Relaxed structures: Cmcm ZrGe2(001) on Im-3m Fe(110)

2 cells of ZrGe2(001) on 10 of Fe(110), with [100] along [1-1-5]; the film is strained by +3.6% and −3.5% in the plane and +0.2% along its normal. The learned potential PET-MAD placed the film on the substrate, for up to three pairs of terminations. DFT then relaxed up to 6 Å on each side of the interface, with the rest of the substrate held and the rest of the film rigid, and the same atoms of each slab alone.

The interface (60 Fe, 28 Ge and 14 Zr atoms), relaxed in r2SCAN+rVV10:
102
Lattice="-5.7691 -4.6621 0 6.5933 -4.6621 0 0 0 38.4" pbc="T T F"
Fe 1.648 -8.159 7.256
Fe -1.648 -5.828 7.256
Fe 0.824 -5.828 7.256
Fe 3.297 -5.828 7.256
Fe -2.473 -3.497 7.256
Fe 0 -3.497 7.256
Fe 2.473 -3.497 7.256
Fe 4.945 -3.497 7.256
Fe -0.824 -1.165 7.256
Fe 1.648 -1.166 7.256
Fe 0 -6.993 9.274
Fe 2.473 -6.993 9.274
Fe -3.297 -4.662 9.274
Fe -0.824 -4.662 9.274
Fe 1.648 -4.662 9.274
Fe 4.121 -4.662 9.274
Fe -1.648 -2.331 9.274
Fe 0.824 -2.331 9.274
Fe 3.297 -2.331 9.274
Fe 0 0 9.274
Fe 1.648 -8.159 11.293
Fe -1.648 -5.828 11.293
Fe 0.824 -5.828 11.293
Fe 3.297 -5.828 11.293
Fe -2.473 -3.497 11.293
Fe 0 -3.497 11.293
Fe 2.473 -3.497 11.293
Fe 4.945 -3.497 11.293
Fe -0.824 -1.165 11.293
Fe 1.648 -1.166 11.293
Fe 0.006 -6.985 13.302
Fe 2.483 -6.989 13.319
Fe -3.293 -4.655 13.313
Fe -0.821 -4.651 13.31
Fe 1.644 -4.673 13.301
Fe 4.118 -4.674 13.315
Fe -1.643 -2.329 13.328
Fe 0.82 -2.335 13.307
Fe 3.294 -2.332 13.297
Fe -0.001 -0.002 13.32
Fe -0.819 -8.159 15.3
Fe 1.663 -8.147 15.334
Fe -1.637 -5.815 15.296
Fe 0.844 -5.813 15.337
Fe 0.003 -3.493 15.343
Fe 2.459 -3.534 15.288
Fe 1.642 -1.167 15.313
Fe 3.31 -5.837 15.36
Fe -2.467 -3.479 15.363
Fe -0.819 -1.176 15.367
Fe 3.224 -2.422 17.17
Fe 0.886 -9.25 17.342
Fe 0.009 -6.946 17.319
Fe -3.311 -4.772 17.348
Fe -0.855 -4.654 17.301
Fe 4.225 -4.607 17.329
Fe 2.49 -7.02 17.413
Fe 0.825 -2.325 17.377
Fe 1.736 -4.662 17.482
Fe -1.618 -2.319 17.478
Ge -1.701 -6.222 19.094
Ge 0.901 -7.689 19.43
Ge 3.549 -5.513 19.43
Ge 0.182 -3.919 19.357
Zr -2.836 -3.638 19.735
Zr -0.119 -1.135 19.739
Zr 2.176 -3.661 21.341
Ge 2.181 -6.521 21.408
Ge 5.037 -4.124 21.383
Zr -0.668 -5.935 21.52
Ge -3.807 -5.427 21.464
Ge -0.963 -2.968 21.535
Ge 0.735 -7.667 23.327
Ge -2.662 -6.569 23.327
Ge 3.629 -5.311 23.301
Ge 0.271 -4.189 23.354
Zr -2.953 -3.531 23.354
Zr -0.055 -1.166 23.367
Ge 2.185 -6.498 25.23
Zr -0.704 -5.986 25.229
Ge -3.881 -5.28 25.23
Ge 5.07 -4.167 25.23
Zr 2.181 -3.655 25.229
Ge -0.997 -2.949 25.23
Ge 0.736 -7.629 27.122
Ge -2.637 -6.573 27.114
Ge 3.62 -5.298 27.122
Ge 0.248 -4.242 27.114
Zr -2.971 -3.477 27.069
Zr -0.086 -1.145 27.069
Ge -3.857 -5.298 28.919
Ge -0.972 -2.967 28.919
Ge 2.183 -6.481 29.092
Zr -0.738 -5.965 29.085
Ge 5.068 -4.15 29.092
Zr 2.146 -3.634 29.085
Zr -2.923 -3.524 30.733
Zr -0.038 -1.193 30.733
Ge 0.782 -7.672 30.891
Ge 3.667 -5.341 30.891
Ge -2.962 -6.306 31.034
Ge -0.077 -3.975 31.034

The strained slab of Cmcm ZrGe2(001) alone (28 Ge and 14 Zr atoms), relaxed in r2SCAN+rVV10:
42
Lattice="-5.7691 -4.6621 0 6.5933 -4.6621 0 0 0 25.6" pbc="T T F"
Ge -2.96 -6.297 7.019
Ge -0.075 -3.966 7.019
Ge 0.814 -7.659 7.14
Ge 3.699 -5.328 7.14
Zr -2.889 -3.531 7.279
Zr -0.005 -1.2 7.279
Ge 2.197 -6.462 8.921
Zr -0.731 -5.939 8.927
Ge 5.081 -4.131 8.921
Zr 2.154 -3.608 8.927
Ge -3.86 -5.247 9.1
Ge -0.975 -2.916 9.1
Ge 0.755 -7.609 10.897
Ge -2.65 -6.536 10.884
Ge 3.64 -5.278 10.897
Ge 0.235 -4.205 10.884
Zr -2.93 -3.471 10.946
Zr -0.045 -1.14 10.946
Ge 2.21 -6.478 12.803
Zr -0.679 -5.965 12.802
Ge -3.857 -5.26 12.803
Ge 5.095 -4.147 12.803
Zr 2.205 -3.635 12.802
Ge -0.972 -2.928 12.803
Zr -2.946 -3.456 14.642
Zr -0.062 -1.125 14.642
Ge 0.761 -7.608 14.694
Ge -2.612 -6.553 14.687
Ge 3.645 -5.277 14.694
Ge 0.273 -4.222 14.687
Ge -3.832 -5.278 16.492
Ge -0.947 -2.947 16.492
Ge 2.208 -6.461 16.665
Zr -0.713 -5.945 16.657
Ge 5.093 -4.13 16.665
Zr 2.171 -3.614 16.657
Zr -2.898 -3.504 18.306
Zr -0.013 -1.173 18.306
Ge 0.807 -7.652 18.464
Ge 3.692 -5.321 18.464
Ge -2.937 -6.286 18.606
Ge -0.052 -3.955 18.606
